Relaxed crystal structures

Ag2HgSiSeS3 (Pmn21), relaxed in r2SCAN:
{"group": "Pmn2_1", "cell": {"a": 7.7, "b": 7.092, "c": 6.768}, "sites": [["Ag", "4b", 0.2212, 0.1679, 0], ["Hg", "2a", 0, 0.367, 0.4706], ["Si", "2a", 0, 0.6766, 0.9629], ["S", "2a", 0, 0.3954, 0.8551], ["Se", "2a", 0, 0.6972, 0.3004], ["S", "4b", 0.2252, 0.8298, 0.8672]]}
